Relaxed structures: Hf4IrAu

Films of Hf4IrAu with (110) faces were cut to different thicknesses. Each has the bulk's composition, and bare surfaces. The in-plane lattice was held at the bulk's, and all atoms relaxed.

Hf4IrAu (P4/mmm), relaxed in r2SCAN:
{"group": "P4/mmm", "cell": {"a": 3.24, "c": 11.159}, "sites": [["Au", "1d", 0.5, 0.5, 0.5], ["Hf", "2g", 0, 0, 0.3314], ["Hf", "2h", 0.5, 0.5, 0.1489], ["Ir", "1a", 0, 0, 0]]}

The (110) surface of Hf4IrAu (P4/mmm), 4.6 Å film, relaxed in r2SCAN:
12
Lattice="11.1592 0 0 0 4.5822 0 0 0 15.283" pbc="T T F"
Hf 1.554 0 6.543
Hf 9.605 0 6.543
Au 5.58 0 6.629
Ir 0 2.291 6.633
Hf 3.696 2.291 6.65
Hf 7.463 2.291 6.65
Ir 0 0 8.65
Hf 3.696 0 8.633
Hf 7.463 0 8.633
Hf 1.554 2.291 8.74
Au 5.58 2.291 8.654
Hf 9.605 2.291 8.74

The (110) surface of Hf4IrAu (P4/mmm), 4.6 Å film, relaxed in PBEsol:
12
Lattice="10.9909 0 0 0 4.566 0 0 0 15.283" pbc="T T F"
Hf 1.549 0 6.546
Hf 9.442 0 6.546
Au 5.495 0 6.614
Ir 0 2.283 6.636
Hf 3.642 2.283 6.65
Hf 7.348 2.283 6.65
Ir 0 0 8.647
Hf 3.642 0 8.633
Hf 7.348 0 8.633
Hf 1.549 2.283 8.737
Au 5.495 2.283 8.669
Hf 9.442 2.283 8.737

The (110) surface of Hf4IrAu (P4/mmm), 6.8 Å film, relaxed in r2SCAN:
18
Lattice="11.1592 0 0 0 4.5822 0 0 0 17.566" pbc="T T F"
Hf 1.531 0 6.504
Hf 9.629 0 6.504
Au 5.58 0 6.598
Hf 3.805 2.291 6.593
Hf 7.354 2.291 6.593
Ir 0 2.291 6.656
Ir 0 0 8.783
Hf 3.634 0 8.783
Hf 7.525 0 8.783
Hf 1.672 2.291 8.783
Au 5.58 2.291 8.783
Hf 9.487 2.291 8.783
Ir 0 2.291 10.91
Au 5.58 0 10.968
Hf 3.805 2.291 10.973
Hf 7.354 2.291 10.973
Hf 1.531 0 11.061
Hf 9.629 0 11.061

The (110) surface of Hf4IrAu (P4/mmm), 6.8 Å film, relaxed in PBEsol:
18
Lattice="10.9909 0 0 0 4.566 0 0 0 17.566" pbc="T T F"
Hf 1.525 0 6.52
Hf 9.466 0 6.52
Au 5.495 0 6.615
Hf 3.743 2.283 6.579
Hf 7.248 2.283 6.579
Ir 0 2.283 6.665
Ir 0 0 8.783
Hf 3.592 0 8.783
Hf 7.399 0 8.783
Hf 1.662 2.283 8.783
Au 5.495 2.283 8.783
Hf 9.328 2.283 8.783
Ir 0 2.283 10.901
Hf 1.525 0 11.046
Au 5.495 0 10.951
Hf 9.466 0 11.046
Hf 3.743 2.283 10.987
Hf 7.248 2.283 10.987

The (110) surface of Hf4IrAu (P4/mmm), 9.1 Å film, relaxed in r2SCAN:
24
Lattice="11.1592 0 0 0 4.5822 0 0 0 19.849" pbc="T T F"
Hf 1.538 0 6.512
Au 5.58 0 6.541
Hf 9.622 0 6.512
Ir 0 2.291 6.629
Hf 3.83 2.291 6.616
Hf 7.329 2.291 6.616
Ir 0 0 8.73
Hf 3.658 0 8.75
Hf 7.501 0 8.75
Hf 1.668 2.291 8.751
Au 5.58 2.291 8.84
Hf 9.491 2.291 8.751
Au 5.58 0 11.009
Hf 1.668 0 11.098
Hf 9.491 0 11.098
Ir 0 2.291 11.118
Hf 3.658 2.291 11.099
Hf 7.501 2.291 11.099
Ir 0 0 13.22
Hf 3.83 0 13.233
Hf 7.329 0 13.233
Hf 1.538 2.291 13.336
Au 5.58 2.291 13.308
Hf 9.622 2.291 13.336

The (110) surface of Hf4IrAu (P4/mmm), 9.1 Å film, relaxed in PBEsol:
24
Lattice="10.9909 0 0 0 4.566 0 0 0 19.849" pbc="T T F"
Hf 1.528 0 6.528
Hf 9.462 0 6.528
Au 5.495 0 6.564
Ir 0 2.283 6.632
Hf 3.768 2.283 6.621
Hf 7.223 2.283 6.621
Ir 0 0 8.737
Hf 3.604 0 8.749
Hf 7.387 0 8.749
Hf 1.647 2.283 8.756
Hf 9.344 2.283 8.756
Au 5.495 2.283 8.862
Au 5.495 0 10.987
Hf 1.647 0 11.093
Hf 9.344 0 11.093
Ir 0 2.283 11.111
Hf 3.604 2.283 11.1
Hf 7.387 2.283 11.1
Ir 0 0 13.217
Hf 3.768 0 13.227
Hf 7.223 0 13.227
Hf 1.528 2.283 13.32
Au 5.495 2.283 13.285
Hf 9.462 2.283 13.32
